Relaxed structures from a DFT study of gaseous HfCl3(OCH2CF3); name: trichloro(2,2,2-trifluoroethoxo)hafnium

They can include metastable forms and fragments. An ion may have rearranged or come apart. Learned potentials proposed many of the starting structures.

The neutral form of HfCl3(OCH2CF3) (2 C, 3 Cl, 3 F, 2 H, 1 Hf and 1 O atoms, singlet), relaxed in ωB97X-D3(BJ):
12
pbc="F F F"
Hf -0.641 -1.044 1.791
Cl -0.386 0.103 3.807
Cl 1.062 -2.609 1.534
Cl -2.721 -2.099 1.726
F 0.69 -0.78 -1.929
C 0.906 0.468 -1.486
F 2.003 0.44 -0.714
F 1.166 1.247 -2.549
C -0.297 1.01 -0.728
O -0.563 0.212 0.377
H -1.151 1.02 -1.411
H -0.067 2.033 -0.418

The cation of HfCl3(OCH2CF3) (2 C, 3 Cl, 3 F, 2 H, 1 Hf and 1 O atoms, charge +1, doublet), relaxed in ωB97X-D3(BJ):
12
pbc="F F F"
Hf -1.168 -0.203 1.149
Cl -1.674 1.725 2.269
Cl -0.478 -2.238 2.323
Cl -2.928 -1.84 1.458
F 1.737 -1.13 -0.751
C 1.411 0.131 -0.604
F 1.002 0.212 0.825
F 2.451 0.901 -0.703
C 0.18 0.567 -1.395
O -0.947 0.058 -0.728
H 0.258 0.157 -2.404
H 0.155 1.659 -1.439

The anion of HfCl3(OCH2CF3) (2 C, 3 Cl, 3 F, 2 H, 1 Hf and 1 O atoms, charge -1, doublet), relaxed in ωB97X-D3(BJ):
12
pbc="F F F"
Hf -0.518 -1.154 1.841
Cl -0.079 0.069 3.888
Cl 0.184 -3.342 2.65
Cl -2.107 -2.097 0.242
F 1.539 -0.355 -1.506
C 0.928 0.84 -1.44
F 1.807 1.703 -0.898
F 0.719 1.249 -2.719
C -0.391 0.789 -0.684
O -0.224 0.376 0.612
H -1.051 0.117 -1.251
H -0.807 1.805 -0.734

The neutral form of HfCl2(OCH2CF3) (2 C, 2 Cl, 3 F, 2 H, 1 Hf and 1 O atoms, doublet), relaxed in ωB97X-D3(BJ):
11
pbc="F F F"
Hf 2.04 0.203 -1.218
Cl 1.945 2.392 -2.039
Cl 3.935 -1.157 -1.452
F -1.722 1.111 -0.311
C -1.369 0.407 0.776
F -0.634 1.215 1.556
F -2.489 0.09 1.447
C -0.609 -0.857 0.405
O 0.549 -0.539 -0.289
H -1.271 -1.476 -0.207
H -0.375 -1.389 1.332

The cation of HfCl2(OCH2CF3) (2 C, 2 Cl, 3 F, 2 H, 1 Hf and 1 O atoms, charge +1, singlet), relaxed in ωB97X-D3(BJ):
11
pbc="F F F"
Hf 1.556 0.469 -0.856
Cl 1.563 1.579 -2.857
Cl 3.569 -0.189 0.01
F -1.859 1.062 -0.108
C -1.129 0.378 0.713
F 0.245 1.188 0.65
F -1.501 0.519 1.933
C -0.72 -1.023 0.259
O 0.217 -0.897 -0.773
H -1.628 -1.525 -0.09
H -0.313 -1.561 1.119

The anion of HfCl2(OCH2CF3) (2 C, 2 Cl, 3 F, 2 H, 1 Hf and 1 O atoms, charge -1, singlet), relaxed in ωB97X-D3(BJ):
11
pbc="F F F"
Hf -0.755 0.425 -2.406
Cl 0.958 0.907 -4.012
Cl -3.119 0.272 -2.76
F 0.854 -0.606 2.767
C 0.399 0.176 1.751
F -0.798 0.653 2.134
F 1.236 1.224 1.663
C 0.33 -0.641 0.468
O -0.128 0.109 -0.583
H 1.345 -1.022 0.294
H -0.322 -1.497 0.685
